Relaxed structures from a DFT study of Ta on Ir's site at the 1/2⟨110⟩ edge dislocation in Ir (Fm-3m)

They can include metastable forms and reference structures, such as a clean host or a free molecule. Learned potentials proposed many of the starting structures, and made any amorphous part.

The defect in the dipole's cell (Ir743Ta), relaxed in PBEsol with the first 502 atoms held:
744
Lattice="42.242 0 0 0.0701 26.5451 2.3458 0 0 9.383" pbc="T T T"
Ir 19.674 1.133 0.743
Ir 16.853 1.278 0.72
Ir 14.026 1.4 0.69
Ir 28.224 7.383 0.734
Ir 30.926 7.353 0.733
Ir 33.63 7.372 0.733
Ir 36.332 7.435 0.734
Ir 25.526 7.457 0.736
Ir 39.026 7.532 0.736
Ir 22.84 7.565 0.741
Ir 41.702 7.654 0.747
Ir 30.897 0.72 0.81
Ir 33.708 0.748 0.805
Ir 28.086 0.762 0.802
Ir 36.507 0.834 0.788
Ir 25.286 0.861 0.784
Ir 22.484 0.992 0.763
Ir 39.303 0.955 0.769
Ir 42.103 1.085 0.75
Ir 20.177 7.7 0.76
Ir 2.107 7.796 0.775
Ir 17.555 7.863 0.803
Ir 4.707 7.96 0.83
Ir 7.276 8.044 0.896
Ir 9.841 8.022 0.949
Ir 12.414 8.031 0.931
Ir 14.977 8.009 0.867
Ir 6.8 3.602 1.431
Ir 9.733 3.622 1.377
Ir 12.665 3.618 1.392
Ir 26.747 3.003 1.547
Ir 23.969 3.109 1.533
Ir 37.836 3.08 1.538
Ir 21.181 3.238 1.515
Ir 40.616 3.198 1.523
Ir 1.162 3.329 1.503
Ir 18.383 3.382 1.49
Ir 3.962 3.468 1.474
Ir 15.565 3.534 1.456
Ir 26.924 9.634 1.507
Ir 29.598 9.582 1.502
Ir 32.273 9.576 1.502
Ir 34.949 9.616 1.505
Ir 24.257 9.728 1.515
Ir 37.622 9.698 1.511
Ir 40.283 9.813 1.522
Ir 0.686 9.95 1.541
Ir 21.604 9.854 1.529
Ir 32.251 16.246 1.454
Ir 27.051 16.293 1.478
Ir 29.657 16.252 1.456
Ir 34.857 16.272 1.474
Ir 24.436 16.409 1.514
Ir 37.472 16.372 1.509
Ir 21.813 16.566 1.547
Ir 29.52 2.937 1.554
Ir 32.292 2.931 1.555
Ir 35.063 2.984 1.55
Ir 18.97 10.005 1.554
Ir 13.737 10.248 1.623
Ir 16.351 10.158 1.589
Ir 19.172 16.71 1.567
Ir 8.284 5.759 2.011
Ir 11.192 5.761 1.983
Ir 14.15 5.728 2.069
Ir 30.959 18.503 2.138
Ir 17.116 5.632 2.23
Ir 5.264 5.703 2.182
Ir 25.824 18.547 2.247
Ir 28.391 18.484 2.179
Ir 33.528 18.474 2.174
Ir 36.094 18.517 2.24
Ir 30.916 5.138 2.314
Ir 25.435 5.249 2.306
Ir 28.178 5.171 2.312
Ir 33.652 5.159 2.313
Ir 36.393 5.227 2.308
Ir 39.138 5.327 2.3
Ir 22.684 5.359 2.296
Ir 41.892 5.447 2.288
Ir 19.923 5.49 2.277
Ir 2.424 5.579 2.26
Ir 28.289 11.823 2.272
Ir 30.942 11.795 2.265
Ir 33.597 11.81 2.27
Ir 25.635 11.898 2.285
Ir 36.253 11.873 2.282
Ir 22.99 12.017 2.301
Ir 38.904 11.98 2.296
Ir 20.355 12.164 2.323
Ir 23.235 18.714 2.306
Ir 20.597 18.867 2.339
Ir 21.048 25.434 2.341
Ir 18.241 25.573 2.321
Ir 17.726 12.317 2.352
Ir 29.523 25.076 2.418
Ir 32.396 25.071 2.42
Ir 35.229 25.132 2.395
Ir 26.69 25.154 2.39
Ir 23.864 25.29 2.364
Ir 38.052 25.254 2.368
Ir 29.635 14.025 3.025
Ir 32.262 14.019 3.023
Ir 27.004 14.073 3.048
Ir 34.894 14.053 3.044
Ir 26.686 0.806 3.139
Ir 35.109 0.785 3.143
Ir 23.885 0.924 3.119
Ir 37.904 0.892 3.124
Ir 40.702 1.019 3.105
Ir 21.08 1.062 3.099
Ir 18.266 1.205 3.077
Ir 15.44 1.345 3.052
Ir 26.874 7.415 3.08
Ir 29.575 7.362 3.079
Ir 32.278 7.357 3.079
Ir 34.981 7.399 3.079
Ir 24.181 7.507 3.083
Ir 37.68 7.48 3.08
Ir 21.505 7.63 3.094
Ir 40.367 7.59 3.086
Ir 0.788 7.722 3.104
Ir 18.86 7.777 3.123
Ir 3.413 7.877 3.145
Ir 37.529 14.145 3.074
Ir 24.372 14.179 3.08
Ir 21.742 14.33 3.109
Ir 19.109 14.479 3.132
Ir 19.435 21.139 3.143
Ir 29.49 0.733 3.153
Ir 32.305 0.725 3.155
Ir 16.264 7.949 3.179
Ir 5.994 8.019 3.209
Ir 13.695 8.034 3.247
Ir 36.879 20.834 3.233
Ir 25.017 20.865 3.222
Ir 22.2 21.005 3.166
Ir 8.557 8.041 3.273
Ir 11.129 8.018 3.297
Ir 28.017 20.781 3.396
Ir 33.872 20.767 3.407
Ir 30.95 20.757 3.455
Ir 8.262 3.624 3.741
Ir 11.193 3.619 3.722
Ir 19.783 3.308 3.849
Ir 2.56 3.398 3.836
Ir 5.374 3.54 3.803
Ir 16.979 3.456 3.82
Ir 14.134 3.597 3.773
Ir 28.261 9.602 3.85
Ir 30.936 9.573 3.847
Ir 33.611 9.59 3.849
Ir 30.954 16.247 3.798
Ir 25.744 16.341 3.842
Ir 28.356 16.264 3.81
Ir 33.552 16.252 3.807
Ir 36.164 16.313 3.837
Ir 30.906 2.926 3.9
Ir 28.134 2.964 3.897
Ir 33.677 2.951 3.899
Ir 36.449 3.028 3.89
Ir 25.36 3.052 3.886
Ir 39.225 3.137 3.877
Ir 22.576 3.172 3.871
Ir 42.009 3.262 3.859
Ir 25.59 9.676 3.856
Ir 36.286 9.652 3.853
Ir 22.928 9.787 3.867
Ir 38.954 9.752 3.861
Ir 20.285 9.927 3.886
Ir 41.608 9.879 3.876
Ir 17.659 10.085 3.916
Ir 38.783 16.446 3.872
Ir 23.126 16.487 3.878
Ir 20.495 16.641 3.904
Ir 17.845 16.773 3.92
Ir 20.944 23.258 3.926
Ir 18.154 23.39 3.906
Ir 15.043 10.213 3.953
Ir 35.338 22.936 3.996
Ir 26.57 22.961 3.989
Ir 23.743 23.113 3.952
Ir 38.165 23.075 3.957
Ir 29.488 22.9 4.053
Ir 32.415 22.896 4.056
Ir 9.744 5.763 4.33
Ir 6.777 5.737 4.43
Ir 12.648 5.752 4.35
Ir 15.676 5.691 4.517
Ir 29.673 18.494 4.498
Ir 32.246 18.492 4.493
Ir 24.061 5.301 4.647
Ir 37.765 5.274 4.65
Ir 21.305 5.423 4.634
Ir 40.514 5.385 4.641
Ir 1.031 5.513 4.623
Ir 3.833 5.646 4.58
Ir 18.526 5.561 4.604
Ir 29.616 11.803 4.613
Ir 32.269 11.797 4.612
Ir 34.925 11.836 4.621
Ir 26.962 11.855 4.624
Ir 37.58 11.921 4.634
Ir 24.311 11.953 4.638
Ir 27.109 18.498 4.558
Ir 34.81 18.48 4.551
Ir 24.535 18.626 4.624
Ir 37.382 18.587 4.618
Ir 29.547 5.148 4.66
Ir 32.284 5.142 4.66
Ir 26.807 5.205 4.655
Ir 35.022 5.188 4.657
Ir 40.225 12.045 4.651
Ir 21.671 12.089 4.657
Ir 19.04 12.241 4.683
Ir 16.41 12.382 4.713
Ir 21.922 18.794 4.672
Ir 19.265 18.933 4.693
Ir 25.277 25.217 4.721
Ir 36.641 25.188 4.726
Ir 39.46 25.323 4.703
Ir 22.454 25.363 4.698
Ir 19.644 25.504 4.677
Ir 16.84 25.638 4.656
Ir 28.104 25.104 4.752
Ir 30.959 25.069 4.769
Ir 33.817 25.09 4.755
Ir 19.675 1.132 5.434
Ir 42.103 1.085 5.442
Ir 16.853 1.279 5.411
Ir 14.027 1.4 5.381
Ir 28.224 7.383 5.425
Ir 30.926 7.353 5.424
Ir 33.63 7.372 5.425
Ir 36.332 7.435 5.425
Ir 25.526 7.457 5.427
Ir 39.026 7.532 5.428
Ir 22.84 7.565 5.433
Ir 41.702 7.653 5.439
Ir 28.32 14.043 5.38
Ir 30.949 14.017 5.367
Ir 33.577 14.03 5.377
Ir 25.687 14.118 5.41
Ir 36.212 14.091 5.404
Ir 38.845 14.211 5.434
Ir 23.057 14.252 5.441
Ir 30.897 0.719 5.501
Ir 33.708 0.748 5.496
Ir 28.086 0.762 5.494
Ir 36.507 0.834 5.479
Ir 25.286 0.861 5.475
Ir 22.484 0.992 5.455
Ir 39.303 0.955 5.46
Ir 20.177 7.7 5.451
Ir 2.107 7.796 5.467
Ir 17.555 7.863 5.494
Ir 4.706 7.96 5.521
Ir 20.427 14.406 5.467
Ir 17.789 14.546 5.487
Ir 23.603 20.935 5.532
Ir 38.296 20.897 5.538
Ir 20.814 21.075 5.497
Ir 18.057 21.2 5.483
Ir 7.276 8.044 5.588
Ir 9.841 8.022 5.641
Ir 12.414 8.031 5.622
Ir 14.977 8.009 5.559
Ir 26.485 20.814 5.643
Ir 35.393 20.793 5.664
Ir 29.5 20.763 5.789
Ir 32.4 20.757 5.793
Ir 15.564 3.534 6.148
Ir 6.8 3.602 6.122
Ir 9.733 3.622 6.068
Ir 12.665 3.618 6.084
Ir 32.252 16.246 6.146
Ir 29.657 16.252 6.147
Ir 29.52 2.937 6.245
Ir 32.292 2.931 6.246
Ir 26.747 3.003 6.238
Ir 35.063 2.984 6.241
Ir 23.969 3.109 6.225
Ir 37.836 3.08 6.229
Ir 21.181 3.238 6.207
Ir 40.616 3.198 6.214
Ir 1.162 3.329 6.194
Ir 18.384 3.381 6.181
Ir 3.962 3.468 6.166
Ir 26.924 9.634 6.198
Ir 29.598 9.582 6.194
Ir 32.273 9.576 6.193
Ir 34.949 9.616 6.197
Ir 24.257 9.728 6.206
Ir 37.622 9.698 6.203
Ir 40.283 9.813 6.213
Ir 0.686 9.95 6.232
Ir 21.604 9.854 6.221
Ir 18.97 10.005 6.245
Ir 27.051 16.293 6.17
Ir 34.857 16.272 6.165
Ir 24.436 16.409 6.206
Ir 37.472 16.372 6.201
Ir 21.813 16.566 6.238
Ir 13.737 10.248 6.314
Ir 16.351 10.158 6.28
Ir 19.172 16.71 6.259
Ir 25.15 23.037 6.315
Ir 36.757 23.004 6.319
Ir 22.343 23.187 6.283
Ir 19.548 23.326 6.261
Ir 28.011 22.911 6.367
Ir 30.954 22.9 6.408
Ir 33.889 22.899 6.375
Ir 8.284 5.759 6.702
Ir 11.192 5.761 6.675
Ir 14.15 5.728 6.76
Ir 30.959 18.503 6.829
Ir 17.116 5.632 6.922
Ir 5.264 5.703 6.873
Ir 25.824 18.547 6.938
Ir 28.391 18.484 6.871
Ir 33.528 18.475 6.865
Ir 36.094 18.518 6.931
Ir 30.916 5.138 7.006
Ir 25.435 5.249 6.998
Ir 28.178 5.17 7.004
Ir 33.652 5.159 7.005
Ir 36.393 5.227 7
Ir 39.138 5.327 6.992
Ir 22.684 5.359 6.987
Ir 41.892 5.447 6.98
Ir 19.923 5.49 6.968
Ir 2.424 5.579 6.952
Ir 28.289 11.823 6.963
Ir 30.942 11.795 6.957
Ir 33.597 11.81 6.962
Ir 25.635 11.898 6.976
Ir 36.253 11.873 6.973
Ir 22.99 12.017 6.993
Ir 38.904 11.98 6.988
Ir 20.355 12.164 7.015
Ir 17.726 12.317 7.043
Ir 23.235 18.714 6.997
Ir 20.597 18.867 7.031
Ir 21.048 25.434 7.033
Ir 18.241 25.573 7.013
Ir 29.523 25.076 7.109
Ir 32.396 25.071 7.111
Ir 35.229 25.132 7.087
Ir 26.691 25.154 7.082
Ir 23.864 25.29 7.055
Ir 38.052 25.254 7.06
Ir 15.44 1.345 7.743
Ir 29.635 14.025 7.717
Ir 32.262 14.019 7.715
Ir 27.004 14.073 7.74
Ir 34.894 14.053 7.735
Ir 29.49 0.733 7.845
Ir 32.305 0.726 7.846
Ir 26.686 0.806 7.831
Ir 35.109 0.785 7.834
Ir 23.885 0.924 7.811
Ir 37.904 0.892 7.816
Ir 40.702 1.019 7.797
Ir 21.08 1.062 7.791
Ir 18.266 1.205 7.769
Ir 26.874 7.415 7.772
Ir 29.575 7.362 7.77
Ir 32.278 7.357 7.77
Ir 34.981 7.399 7.771
Ir 24.181 7.507 7.775
Ir 37.68 7.48 7.772
Ir 21.505 7.63 7.786
Ir 40.367 7.59 7.777
Ir 0.788 7.722 7.796
Ir 18.86 7.777 7.815
Ir 3.413 7.877 7.837
Ir 37.529 14.145 7.766
Ir 24.372 14.179 7.771
Ir 21.742 14.33 7.801
Ir 19.109 14.479 7.824
Ir 19.435 21.139 7.835
Ir 16.264 7.949 7.87
Ir 5.994 8.019 7.9
Ir 13.695 8.034 7.938
Ir 36.879 20.834 7.925
Ir 25.017 20.865 7.913
Ir 22.2 21.005 7.857
Ir 8.558 8.041 7.964
Ir 11.129 8.018 7.988
Ir 28.017 20.781 8.088
Ir 30.95 20.757 8.147
Ir 33.872 20.767 8.099
Ir 8.262 3.625 8.433
Ir 11.194 3.619 8.413
Ir 19.783 3.308 8.541
Ir 2.56 3.398 8.527
Ir 5.374 3.54 8.494
Ir 16.979 3.456 8.511
Ir 14.134 3.597 8.465
Ir 28.261 9.602 8.542
Ir 30.935 9.573 8.539
Ir 33.611 9.59 8.54
Ir 25.59 9.676 8.547
Ir 36.286 9.652 8.545
Ir 30.954 16.247 8.49
Ir 25.744 16.341 8.533
Ir 28.356 16.264 8.501
Ir 33.552 16.252 8.499
Ir 36.164 16.312 8.528
Ir 30.906 2.926 8.592
Ir 28.134 2.964 8.589
Ir 33.677 2.951 8.591
Ir 36.449 3.028 8.582
Ir 25.359 3.052 8.578
Ir 39.225 3.137 8.568
Ir 22.576 3.172 8.562
Ir 42.009 3.262 8.551
Ir 22.928 9.787 8.558
Ir 38.954 9.752 8.553
Ir 20.285 9.927 8.577
Ir 41.608 9.879 8.567
Ir 17.659 10.085 8.608
Ir 15.043 10.213 8.644
Ir 38.783 16.446 8.564
Ir 23.126 16.487 8.569
Ir 20.495 16.641 8.596
Ir 17.845 16.773 8.612
Ir 23.743 23.113 8.644
Ir 38.165 23.075 8.649
Ir 20.944 23.258 8.617
Ir 18.154 23.39 8.598
Ir 29.487 22.9 8.744
Ir 32.415 22.896 8.747
Ir 35.338 22.936 8.687
Ir 26.57 22.961 8.68
Ir 9.744 5.764 9.022
Ir 12.648 5.752 9.041
Ir 6.776 5.737 9.122
Ir 15.676 5.691 9.209
Ir 27.109 18.498 9.25
Ir 29.673 18.494 9.189
Ir 32.246 18.492 9.185
Ir 34.81 18.48 9.243
Ir 26.807 5.205 9.347
Ir 35.022 5.188 9.348
Ir 24.061 5.301 9.339
Ir 37.765 5.274 9.342
Ir 21.305 5.423 9.326
Ir 40.515 5.385 9.332
Ir 1.031 5.513 9.315
Ir 3.833 5.646 9.271
Ir 18.526 5.561 9.295
Ir 29.616 11.803 9.304
Ir 32.269 11.797 9.303
Ir 34.925 11.836 9.313
Ir 26.962 11.855 9.315
Ir 37.58 11.921 9.326
Ir 24.311 11.953 9.33
Ir 40.225 12.045 9.342
Ir 21.671 12.089 9.349
Ir 24.535 18.626 9.316
Ir 37.382 18.586 9.31
Ir 16.84 25.638 9.348
Ir 29.547 5.148 9.351
Ir 32.284 5.142 9.352
Ir 19.04 12.241 9.374
Ir 16.41 12.382 9.404
Ir 21.922 18.794 9.363
Ir 19.265 18.933 9.385
Ir 28.104 25.105 9.444
Ir 33.817 25.09 9.447
Ir 25.277 25.217 9.413
Ir 36.641 25.188 9.417
Ir 39.46 25.323 9.395
Ir 22.454 25.363 9.389
Ir 19.644 25.504 9.369
Ir 30.959 25.069 9.461
Ir 28.32 14.043 10.071
Ir 30.949 14.017 10.059
Ir 33.577 14.03 10.068
Ir 25.687 14.118 10.101
Ir 36.212 14.091 10.096
Ir 38.845 14.211 10.126
Ir 23.057 14.252 10.132
Ir 20.427 14.406 10.159
Ir 17.789 14.546 10.179
Ir 23.603 20.935 10.224
Ir 38.296 20.897 10.23
Ir 20.814 21.075 10.189
Ir 18.057 21.2 10.175
Ir 26.485 20.814 10.335
Ir 35.392 20.793 10.356
Ir 29.5 20.763 10.481
Ir 32.401 20.757 10.484
Ir 25.15 23.037 11.006
Ir 36.757 23.004 11.011
Ir 22.343 23.187 10.975
Ir 19.548 23.326 10.952
Ir 28.011 22.911 11.059
Ir 30.954 22.9 11.099
Ir 33.889 22.899 11.067
Ir 2.667 1.222 0.73
Ir 5.489 1.354 0.706
Ir 8.314 1.44 0.678
Ir 11.182 1.451 0.668
Ir 40.094 16.52 1.542
Ir 3.313 10.099 1.57
Ir 5.931 10.222 1.606
Ir 8.54 10.27 1.633
Ir 11.137 10.27 1.639
Ir 0.49 16.661 1.563
Ir 3.149 16.785 1.577
Ir 16.515 16.826 1.579
Ir 5.818 16.88 1.586
Ir 8.495 16.935 1.588
Ir 11.17 16.944 1.589
Ir 13.846 16.906 1.585
Ir 41.544 12.114 2.315
Ir 1.936 12.26 2.339
Ir 38.681 18.671 2.3
Ir 41.312 18.822 2.337
Ir 40.863 25.39 2.347
Ir 1.423 25.523 2.328
Ir 4.22 25.652 2.307
Ir 7.017 25.748 2.289
Ir 15.441 25.697 2.3
Ir 9.824 25.803 2.279
Ir 12.639 25.78 2.284
Ir 4.569 12.391 2.37
Ir 15.095 12.433 2.384
Ir 7.204 12.479 2.399
Ir 9.835 12.498 2.417
Ir 12.463 12.49 2.41
Ir 1.715 18.949 2.352
Ir 17.924 18.994 2.352
Ir 4.425 19.056 2.357
Ta 7.128 19.136 2.359
Ir 15.235 19.091 2.356
Ir 9.834 19.167 2.358
Ir 12.559 19.151 2.358
Ir 6.901 1.404 3.038
Ir 12.608 1.435 3.022
Ir 9.744 1.452 3.014
Ir 1.265 1.151 3.086
Ir 4.075 1.291 3.065
Ir 40.161 14.284 3.102
Ir 0.553 14.429 3.125
Ir 3.197 14.562 3.143
Ir 16.466 14.604 3.149
Ir 0.223 21.096 3.147
Ir 2.978 21.212 3.135
Ir 5.722 21.311 3.128
Ir 13.941 21.341 3.126
Ir 16.684 21.255 3.132
Ir 8.464 21.372 3.124
Ir 11.2 21.381 3.122
Ir 5.849 14.661 3.158
Ir 8.504 14.716 3.169
Ir 11.158 14.724 3.17
Ir 13.813 14.687 3.162
Ir 39.698 20.964 3.17
Ir 2.001 10.024 3.9
Ir 4.623 10.168 3.934
Ir 41.412 16.594 3.9
Ir 1.818 16.73 3.915
Ir 4.483 16.839 3.927
Ir 7.156 16.915 3.932
Ir 9.831 16.946 3.935
Ir 12.507 16.934 3.931
Ir 15.181 16.872 3.929
Ir 40.96 23.215 3.931
Ir 1.503 23.344 3.911
Ir 4.265 23.48 3.903
Ir 15.376 23.502 3.893
Ir 7.059 23.551 3.884
Ir 9.849 23.617 3.888
Ir 12.605 23.577 3.884
Ir 7.237 10.256 3.967
Ir 9.84 10.272 3.984
Ir 12.435 10.264 3.979
Ir 5.62 25.708 4.644
Ir 14.043 25.746 4.637
Ir 8.417 25.785 4.629
Ir 11.234 25.8 4.627
Ir 0.62 12.187 4.672
Ir 3.252 12.332 4.699
Ir 5.886 12.44 4.73
Ir 13.778 12.468 4.744
Ir 39.988 18.75 4.668
Ir 0.397 18.889 4.695
Ir 3.08 19.008 4.701
Ir 16.584 19.046 4.701
Ir 5.776 19.099 4.703
Ir 13.89 19.127 4.705
Ir 8.481 19.156 4.702
Ir 11.184 19.166 4.703
Ir 42.263 25.458 4.684
Ir 2.821 25.588 4.665
Ir 8.522 12.492 4.755
Ir 11.148 12.5 4.761
Ir 2.667 1.221 5.422
Ir 5.489 1.355 5.397
Ir 8.315 1.442 5.368
Ir 11.182 1.45 5.361
Ir 41.478 14.358 5.46
Ir 1.873 14.497 5.48
Ir 4.522 14.618 5.496
Ir 7.177 14.671 5.525
Ir 9.831 14.726 5.516
Ir 12.487 14.711 5.513
Ir 15.14 14.652 5.502
Ir 41.087 21.03 5.501
Ir 1.604 21.155 5.484
Ir 4.35 21.265 5.474
Ir 7.094 21.343 5.472
Ir 15.311 21.301 5.474
Ir 9.833 21.384 5.465
Ir 12.568 21.366 5.467
Ir 40.095 16.521 6.233
Ir 16.764 23.45 6.244
Ir 5.671 23.508 6.23
Ir 13.989 23.544 6.232
Ir 8.446 23.578 6.222
Ir 11.218 23.594 6.23
Ir 3.313 10.099 6.261
Ir 5.931 10.221 6.298
Ir 8.541 10.269 6.324
Ir 11.137 10.271 6.329
Ir 0.491 16.664 6.255
Ir 3.148 16.787 6.267
Ir 16.515 16.827 6.271
Ir 5.819 16.883 6.278
Ir 8.493 16.938 6.283
Ir 11.17 16.944 6.279
Ir 13.845 16.908 6.277
Ir 39.565 23.145 6.288
Ir 0.114 23.28 6.266
Ir 2.894 23.404 6.252
Ir 41.544 12.115 7.006
Ir 1.936 12.26 7.03
Ir 38.678 18.672 6.992
Ir 41.308 18.822 7.028
Ir 1.73 18.95 7.044
Ir 17.928 18.994 7.044
Ir 4.401 19.055 7.048
Ir 7.128 19.132 7.049
Ir 15.239 19.091 7.048
Ir 9.859 19.167 7.05
Ir 12.543 19.152 7.049
Ir 40.863 25.39 7.039
Ir 1.422 25.524 7.021
Ir 4.22 25.65 7.001
Ir 15.441 25.696 6.992
Ir 7.017 25.751 6.982
Ir 9.825 25.8 6.972
Ir 12.64 25.78 6.977
Ir 4.568 12.394 7.06
Ir 15.094 12.433 7.074
Ir 7.204 12.474 7.09
Ir 9.835 12.502 7.106
Ir 12.463 12.489 7.1
Ir 6.901 1.406 7.728
Ir 12.611 1.437 7.714
Ir 9.742 1.453 7.706
Ir 1.263 1.153 7.778
Ir 4.077 1.291 7.756
Ir 40.161 14.284 7.793
Ir 0.553 14.429 7.816
Ir 3.194 14.561 7.833
Ir 16.466 14.604 7.84
Ir 0.225 21.094 7.838
Ir 2.978 21.212 7.829
Ir 5.724 21.306 7.816
Ir 13.94 21.339 7.817
Ir 16.683 21.254 7.824
Ir 8.463 21.367 7.812
Ir 11.201 21.381 7.816
Ir 5.847 14.662 7.854
Ir 8.506 14.716 7.865
Ir 11.16 14.723 7.861
Ir 13.814 14.687 7.854
Ir 39.7 20.964 7.861
Ir 2.002 10.026 8.592
Ir 4.622 10.168 8.625
Ir 41.412 16.594 8.591
Ir 1.819 16.73 8.611
Ir 4.481 16.835 8.622
Ir 7.156 16.916 8.623
Ir 9.833 16.944 8.629
Ir 12.507 16.933 8.627
Ir 15.181 16.872 8.62
Ir 40.962 23.214 8.622
Ir 1.505 23.343 8.604
Ir 4.288 23.458 8.588
Ir 15.375 23.502 8.583
Ir 7.059 23.571 8.559
Ir 9.828 23.592 8.574
Ir 12.603 23.576 8.576
Ir 7.238 10.257 8.656
Ir 9.84 10.271 8.675
Ir 12.434 10.267 8.67
Ir 5.616 25.707 9.337
Ir 14.041 25.745 9.329
Ir 8.421 25.785 9.32
Ir 11.232 25.799 9.319
Ir 0.619 12.186 9.363
Ir 3.252 12.331 9.391
Ir 5.887 12.438 9.422
Ir 8.52 12.49 9.447
Ir 13.779 12.467 9.435
Ir 39.988 18.75 9.359
Ir 0.397 18.889 9.381
Ir 3.081 19.005 9.393
Ir 16.584 19.047 9.392
Ir 5.777 19.098 9.397
Ir 13.89 19.127 9.392
Ir 8.481 19.154 9.396
Ir 11.184 19.164 9.396
Ir 42.265 25.457 9.375
Ir 2.823 25.587 9.356
Ir 11.149 12.5 9.453
Ir 41.476 14.356 10.151
Ir 1.87 14.497 10.172
Ir 4.509 14.591 10.182
Ir 7.176 14.695 10.203
Ir 9.843 14.7 10.204
Ir 12.489 14.71 10.205
Ir 15.141 14.651 10.193
Ir 41.087 21.03 10.192
Ir 1.603 21.154 10.18
Ir 4.352 21.263 10.168
Ir 7.094 21.347 10.16
Ir 15.311 21.302 10.165
Ir 9.832 21.381 10.16
Ir 12.569 21.365 10.163
Ir 2.898 23.403 10.941
Ir 16.764 23.45 10.936
Ir 5.674 23.51 10.927
Ir 13.99 23.544 10.925
Ir 8.443 23.579 10.919
Ir 11.214 23.592 10.92
Ir 39.564 23.146 10.979
Ir 0.113 23.28 10.958
